Relaxed structures: P63mc CuI(0001)A on P63/mmc MoSe2(0001)

4 cells of CuI(0001)A on 7 of MoSe2(0001), with [1-210] along [5-4-10]; the film is strained by +3.9% and +3.9% in the plane and −2.5% along its normal. The learned potential PET-MAD placed the film on the substrate, for up to three pairs of terminations. DFT then relaxed up to 6 Å on each side of the interface, with the rest of the substrate held and the rest of the film rigid, and the same atoms of each slab alone.

The interface (28 Cu, 28 I, 28 Mo and 56 Se atoms), relaxed in r2SCAN+rVV10:
140
Lattice="-1.655 8.5995 0 -6.6199 -5.733 0 0 0 60.48" pbc="T T F"
Se -6.615 -1.911 6.818
Se -3.305 -1.911 6.818
Se -4.96 0.955 6.818
Se -1.65 0.955 6.818
Se -6.615 3.822 6.818
Se -3.305 3.822 6.818
Se -1.65 6.688 6.818
Mo -6.617 -3.823 8.473
Mo -4.962 -0.956 8.473
Mo -1.652 -0.956 8.473
Mo -6.617 1.91 8.473
Mo -3.307 1.91 8.473
Mo -4.962 4.777 8.473
Mo -1.652 4.777 8.473
Se -6.617 -1.912 10.122
Se -3.307 -1.912 10.122
Se -4.962 0.954 10.122
Se -1.653 0.954 10.122
Se -6.617 3.821 10.122
Se -3.308 3.821 10.122
Se -1.653 6.687 10.122
Se -6.62 -3.822 13.407
Se -4.965 -0.955 13.407
Se -1.655 -0.956 13.407
Se -6.62 1.911 13.407
Se -3.31 1.911 13.407
Se -4.965 4.777 13.407
Se -1.655 4.777 13.407
Mo -6.62 -1.911 15.066
Mo -3.31 -1.911 15.066
Mo -4.965 0.956 15.066
Mo -1.655 0.955 15.066
Mo -6.62 3.822 15.066
Mo -3.31 3.822 15.066
Mo -1.655 6.689 15.066
Se -6.62 -3.822 16.725
Se -4.965 -0.955 16.725
Se -1.655 -0.956 16.725
Se -6.62 1.911 16.725
Se -3.31 1.911 16.725
Se -4.965 4.777 16.725
Se -1.655 4.777 16.725
Se -6.62 -1.911 19.97
Se -3.31 -1.911 19.97
Se -4.965 0.956 19.97
Se -1.655 0.955 19.97
Se -6.62 3.822 19.97
Se -3.31 3.822 19.97
Se -1.655 6.689 19.97
Mo -6.62 -3.822 21.629
Mo -4.965 -0.955 21.629
Mo -1.655 -0.956 21.629
Mo -6.62 1.911 21.629
Mo -3.31 1.911 21.629
Mo -4.965 4.777 21.629
Mo -1.655 4.777 21.629
Se -6.62 -1.911 23.288
Se -3.31 -1.911 23.288
Se -4.965 0.956 23.288
Se -1.655 0.955 23.288
Se -6.62 3.822 23.288
Se -3.31 3.822 23.288
Se -1.655 6.689 23.288
Se -6.614 -3.815 26.542
Se -4.968 -0.936 26.519
Se -1.635 -0.925 26.536
Se -4.951 4.782 26.53
Se -6.619 1.924 26.554
Se -3.304 1.931 26.56
Se -1.656 4.799 26.55
Mo -6.615 -1.902 28.187
Mo -3.3 -1.892 28.163
Mo -4.965 0.964 28.2
Mo -1.649 0.974 28.213
Mo -6.607 3.839 28.202
Mo -3.303 3.844 28.213
Mo -1.655 6.705 28.214
Se -4.956 -0.964 29.816
Se -1.673 -0.935 29.849
Se -4.95 4.824 29.835
Se -6.598 -3.807 29.859
Se -6.611 1.918 29.877
Se -3.335 1.93 29.889
Se -1.625 4.798 29.881
Cu -6.436 1.706 32.357
Cu -3.859 2.167 32.357
Cu -7.325 -0.678 32.621
I -4.75 -0.225 33.225
I -1.416 2.645 33.191
I -5.531 4 33.209
I -2.264 6.994 33.219
Cu -4.723 -0.221 35.831
Cu -1.419 2.65 35.784
Cu -5.549 4.015 35.789
Cu -2.212 6.937 35.801
I -6.382 -5.001 36.587
I -3.068 -2.165 36.561
I -7.202 -0.715 36.595
I -3.879 2.144 36.6
Cu -6.375 -5.022 39.191
Cu -3.065 -2.155 39.191
Cu -7.203 -0.722 39.191
Cu -3.893 2.144 39.191
I -4.718 -0.243 39.981
I -1.408 2.624 39.981
I -5.546 4.057 39.981
I -2.236 6.923 39.981
Cu -4.716 -0.243 42.586
Cu -1.406 2.623 42.586
Cu -5.544 4.056 42.586
Cu -2.234 6.923 42.586
I -6.373 -5.021 43.372
I -3.063 -2.154 43.372
I -7.2 -0.721 43.372
I -3.89 2.145 43.372
Cu -6.375 -5.022 45.978
Cu -3.065 -2.155 45.978
Cu -7.203 -0.722 45.978
Cu -3.893 2.144 45.978
I -4.718 -0.243 46.768
I -1.408 2.624 46.768
I -5.546 4.057 46.768
I -2.236 6.923 46.768
Cu -4.716 -0.243 49.372
Cu -1.406 2.623 49.372
Cu -5.544 4.056 49.372
Cu -2.234 6.923 49.372
I -6.376 -5.022 50.101
I -3.062 -2.16 50.154
I -7.207 -0.723 50.157
I -3.892 2.148 50.156
Cu -6.38 -5.02 52.659
Cu -3.068 -2.157 52.807
Cu -7.222 -0.719 52.811
Cu -3.894 2.153 52.812
Cu -3.075 4.535 53.053
I -4.725 -0.241 53.554
I -1.38 2.589 53.661
I -5.606 4.048 53.662
I -2.228 6.976 53.661

The strained slab of P63mc CuI(0001)A alone (28 Cu and 28 I atoms), relaxed in r2SCAN+rVV10:
56
Lattice="-1.655 8.5995 0 -6.6199 -5.733 0 0 0 33.6" pbc="T T F"
I -5.911 4.486 6.512
I -2.591 7.364 6.506
I -1.725 3.01 6.621
I -4.976 0.074 6.677
Cu -6.707 2.074 6.96
Cu -7.597 -0.278 7.069
Cu -4.247 2.616 7.063
Cu -5.539 3.921 8.998
Cu -2.096 6.906 8.993
Cu -1.371 2.578 9.135
Cu -4.642 -0.339 9.241
I -6.374 -5.007 10.015
I -3.007 -2.208 9.997
I -7.191 -0.717 10.032
I -3.889 2.139 10.035
Cu -6.369 -5.018 12.623
Cu -3.059 -2.151 12.623
Cu -7.197 -0.718 12.623
Cu -3.887 2.149 12.623
I -4.713 -0.238 13.412
I -1.403 2.628 13.412
I -5.54 4.061 13.412
I -2.23 6.928 13.412
Cu -4.71 -0.239 16.017
Cu -1.401 2.628 16.017
Cu -5.538 4.061 16.017
Cu -2.228 6.927 16.017
I -6.367 -5.017 16.803
I -3.057 -2.15 16.803
I -7.195 -0.717 16.803
I -3.885 2.15 16.803
Cu -6.369 -5.018 19.409
Cu -3.059 -2.151 19.409
Cu -7.197 -0.718 19.409
Cu -3.887 2.149 19.409
I -4.713 -0.238 20.199
I -1.403 2.628 20.199
I -5.54 4.061 20.199
I -2.23 6.928 20.199
Cu -4.71 -0.239 22.804
Cu -1.401 2.628 22.804
Cu -5.538 4.061 22.804
Cu -2.228 6.927 22.804
I -6.37 -5.018 23.532
I -3.057 -2.155 23.586
I -7.201 -0.719 23.588
I -3.886 2.152 23.588
Cu -6.374 -5.016 26.091
Cu -3.062 -2.152 26.238
Cu -7.216 -0.715 26.242
Cu -3.888 2.158 26.243
Cu -3.069 4.54 26.485
I -4.72 -0.236 26.985
I -1.375 2.593 27.093
I -5.6 4.053 27.094
I -2.223 6.98 27.092

The interface (28 Cu, 28 I, 28 Mo and 56 Se atoms), relaxed in r2SCAN+rVV10:
140
Lattice="-1.655 8.5995 0 -6.6199 -5.733 0 0 0 64" pbc="T T F"
Se -6.615 -1.911 7.019
Se -3.305 -1.911 7.019
Se -4.96 0.955 7.019
Se -1.65 0.955 7.019
Se -6.615 3.822 7.019
Se -3.305 3.822 7.019
Se -1.65 6.688 7.019
Mo -6.617 -3.823 8.673
Mo -4.962 -0.956 8.673
Mo -1.652 -0.956 8.673
Mo -6.617 1.91 8.673
Mo -3.307 1.91 8.673
Mo -4.962 4.777 8.673
Mo -1.652 4.777 8.673
Se -6.617 -1.912 10.322
Se -3.307 -1.912 10.322
Se -4.962 0.954 10.322
Se -1.653 0.954 10.322
Se -6.617 3.821 10.322
Se -3.308 3.821 10.322
Se -1.653 6.687 10.322
Se -6.62 -3.822 13.607
Se -4.965 -0.955 13.607
Se -1.655 -0.956 13.607
Se -6.62 1.911 13.607
Se -3.31 1.911 13.607
Se -4.965 4.777 13.607
Se -1.655 4.777 13.607
Mo -6.62 -1.911 15.266
Mo -3.31 -1.911 15.266
Mo -4.965 0.956 15.266
Mo -1.655 0.955 15.266
Mo -6.62 3.822 15.266
Mo -3.31 3.822 15.266
Mo -1.655 6.689 15.266
Se -6.62 -3.822 16.926
Se -4.965 -0.955 16.926
Se -1.655 -0.956 16.926
Se -6.62 1.911 16.926
Se -3.31 1.911 16.926
Se -4.965 4.777 16.926
Se -1.655 4.777 16.926
Se -6.62 -1.911 20.17
Se -3.31 -1.911 20.17
Se -4.965 0.956 20.17
Se -1.655 0.955 20.17
Se -6.62 3.822 20.17
Se -3.31 3.822 20.17
Se -1.655 6.689 20.17
Mo -6.62 -3.822 21.829
Mo -4.965 -0.955 21.829
Mo -1.655 -0.956 21.829
Mo -6.62 1.911 21.829
Mo -3.31 1.911 21.829
Mo -4.965 4.777 21.829
Mo -1.655 4.777 21.829
Se -6.62 -1.911 23.489
Se -3.31 -1.911 23.489
Se -4.965 0.956 23.489
Se -1.655 0.955 23.489
Se -6.62 3.822 23.489
Se -3.31 3.822 23.489
Se -1.655 6.689 23.489
Se -6.589 -3.816 26.721
Se -1.628 -0.953 26.715
Se -4.942 -0.95 26.721
Se -6.593 1.915 26.721
Se -3.284 1.914 26.719
Se -4.939 4.78 26.72
Se -1.629 4.777 26.721
Mo -6.594 -1.908 28.38
Mo -3.285 -1.905 28.371
Mo -4.939 0.958 28.378
Mo -1.625 0.957 28.37
Mo -6.593 3.825 28.378
Mo -3.283 3.824 28.378
Mo -1.631 6.689 28.372
Se -6.593 -3.821 30.035
Se -4.937 -0.951 30.035
Se -1.628 -0.952 30.029
Se -6.6 1.911 30.027
Se -3.275 1.91 30.024
Se -4.938 4.789 30.025
Se -1.631 4.781 30.035
I -4.897 2.879 33.226
Cu -4.638 2.841 35.637
I -1.417 -0.912 36.454
I -5.548 0.492 36.483
I -2.208 3.384 36.459
I -4.666 -3.846 36.592
Cu -3.938 -1.41 37.065
Cu -0.567 1.506 37.054
Cu -1.425 5.792 37.076
Cu -4.973 -0.038 38.949
Cu -1.75 2.759 38.938
Cu -2.531 7.095 38.963
Cu -5.849 4.241 39.079
I -6.733 -4.785 39.937
I -3.423 -1.918 39.937
I -7.56 -0.485 39.937
I -4.25 2.381 39.937
Cu -6.735 -4.786 42.543
Cu -3.425 -1.919 42.543
Cu -7.563 -0.486 42.543
Cu -4.253 2.381 42.543
I -5.078 -0.006 43.332
I -1.768 2.86 43.332
I -5.906 4.293 43.332
I -2.596 7.16 43.332
Cu -5.076 -0.007 45.937
Cu -1.766 2.859 45.937
Cu -5.904 4.293 45.937
Cu -2.594 7.159 45.937
I -6.733 -4.785 46.723
I -3.423 -1.918 46.723
I -7.56 -0.485 46.723
I -4.25 2.381 46.723
Cu -6.735 -4.786 49.329
Cu -3.425 -1.919 49.329
Cu -7.563 -0.486 49.329
Cu -4.253 2.381 49.329
I -5.078 -0.006 50.119
I -1.768 2.86 50.119
I -5.906 4.293 50.119
I -2.596 7.16 50.119
Cu -1.765 2.872 52.727
Cu -5.899 4.307 52.727
Cu -2.592 7.168 52.727
Cu -5.071 0.005 52.761
I -6.733 -4.776 53.453
I -3.413 -1.921 53.517
I -7.575 -0.479 53.51
I -4.245 2.406 53.513
Cu -3.906 3.354 55.924
Cu -1.932 5.068 55.919
Cu -4.404 5.924 55.929
Cu -6.727 -4.769 56.023
I -1.694 2.8 57.045
I -5.995 4.283 57.04
I -2.553 7.266 57.039

The strained slab of P63mc CuI(0001)A alone (28 Cu and 28 I atoms), relaxed in r2SCAN+rVV10:
56
Lattice="-1.655 8.5995 0 -6.6199 -5.733 0 0 0 38.4" pbc="T T F"
I -4.499 2.698 7.232
Cu -4.683 2.877 9.634
I -1.412 -0.885 10.591
I -5.54 0.514 10.601
I -2.206 3.397 10.597
I -4.622 -3.866 10.692
Cu -3.94 -1.403 11.179
Cu -0.537 1.541 11.171
Cu -1.418 5.803 11.171
Cu -4.985 -0.023 13.067
Cu -1.752 2.772 13.062
Cu -2.535 7.095 13.081
Cu -5.868 4.263 13.208
I -6.745 -4.766 14.063
I -3.435 -1.899 14.063
I -7.572 -0.466 14.063
I -4.262 2.401 14.063
Cu -6.747 -4.767 16.669
Cu -3.437 -1.9 16.669
Cu -7.575 -0.467 16.669
Cu -4.265 2.4 16.669
I -5.09 0.013 17.459
I -1.78 2.879 17.459
I -5.918 4.312 17.459
I -2.608 7.179 17.459
Cu -5.088 0.012 20.064
Cu -1.778 2.878 20.064
Cu -5.916 4.312 20.064
Cu -2.606 7.178 20.064
I -6.745 -4.766 20.85
I -3.435 -1.899 20.85
I -7.572 -0.466 20.85
I -4.262 2.401 20.85
Cu -6.747 -4.767 23.456
Cu -3.437 -1.9 23.456
Cu -7.575 -0.467 23.456
Cu -4.265 2.4 23.456
I -5.09 0.013 24.246
I -1.78 2.879 24.246
I -5.918 4.312 24.246
I -2.608 7.179 24.246
Cu -5.083 0.024 26.888
Cu -1.776 2.891 26.854
Cu -5.911 4.326 26.854
Cu -2.604 7.187 26.854
I -6.745 -4.757 27.58
I -3.424 -1.902 27.643
I -7.587 -0.46 27.637
I -4.257 2.425 27.64
Cu -1.943 5.087 30.046
Cu -3.918 3.373 30.051
Cu -4.416 5.943 30.056
Cu -6.739 -4.75 30.15
I -1.705 2.819 31.172
I -6.007 4.302 31.167
I -2.565 7.285 31.166
